Relaxed point defects in Mn3Co8Si5 (Pm-3m)

Each is one defect in a periodic cell, named by the atoms that it adds and removes. Nearby atoms may have rearranged, and its site needn't be the most stable one. Unless it was free, the lattice is the bulk crystal's, which may come from another functional.

Os in place of one Co atom (Co31Mn12OsSi20, net moment 67 μB), relaxed in r2SCAN:
64
Lattice="5.5709 -5.5709 -5.5709 5.5709 5.5709 -5.5709 5.5709 5.5709 5.5709" pbc="T T T"
Co 6.939 -1.358 -6.935
Co 6.937 1.364 -6.931
Co 9.78 1.366 -6.929
Si 5.579 0.004 -5.565
Si 8.36 0.005 -5.569
Si 5.577 2.785 -5.567
Mn 8.358 2.783 -5.569
Si 11.146 2.787 -5.567
Co 4.209 -1.358 -4.206
Co 6.933 -1.364 -4.211
Co 4.213 1.364 -4.208
Co 6.938 1.361 -4.207
Co 9.784 1.364 -4.208
Co 6.943 4.195 -4.201
Co 9.786 4.207 -4.206
Co 12.507 4.211 -4.208
Si 2.786 -2.786 -2.786
Si 5.575 0.005 -2.785
Mn 8.357 0.003 -2.787
Si 2.787 2.785 -2.788
Mn 5.576 2.783 -2.786
Si 8.358 2.784 -2.786
Mn 11.146 2.785 -2.789
Si 5.543 5.541 -2.76
Si 11.148 5.574 -2.785
Mn 13.926 5.574 -2.786
Mn 5.529 -2.741 -2.742
Mn 8.402 5.527 -2.742
Co 4.206 -1.352 -1.353
Co 6.935 -1.356 -1.357
Co 4.215 1.366 -1.364
Co 6.936 1.364 -1.36
Co 9.776 1.364 -1.369
Co 4.221 4.219 -1.368
Co 6.939 4.207 -1.359
Co 9.791 4.204 -1.353
Co 6.933 6.932 -1.365
Co 9.787 6.933 -1.357
Si 2.813 -0.03 -0.031
Si 5.576 0.006 0.006
Si 8.357 0.005 0.004
Mn 2.831 2.829 -0.045
Si 5.578 2.787 0.002
Mn 8.355 2.785 0.002
Si 11.113 2.812 -0.031
Si 5.579 5.577 0.003
Si 8.36 5.574 0.004
Mn 8.357 8.355 0.002
Os 1.387 1.385 1.384
Co 4.209 1.361 1.36
Co 6.933 1.365 1.364
Co 9.768 1.37 1.37
Co 4.216 4.215 1.361
Co 6.937 4.211 1.363
Co 6.938 6.936 1.36
Co 9.776 9.774 1.363
Si 2.824 2.822 2.821
Mn 5.575 2.784 2.784
Si 5.577 5.576 2.784
Mn 8.358 5.574 2.782
Co 4.213 4.212 4.211
Co 6.936 4.203 4.202
Co 6.943 6.941 4.194
Si 5.551 5.55 5.549
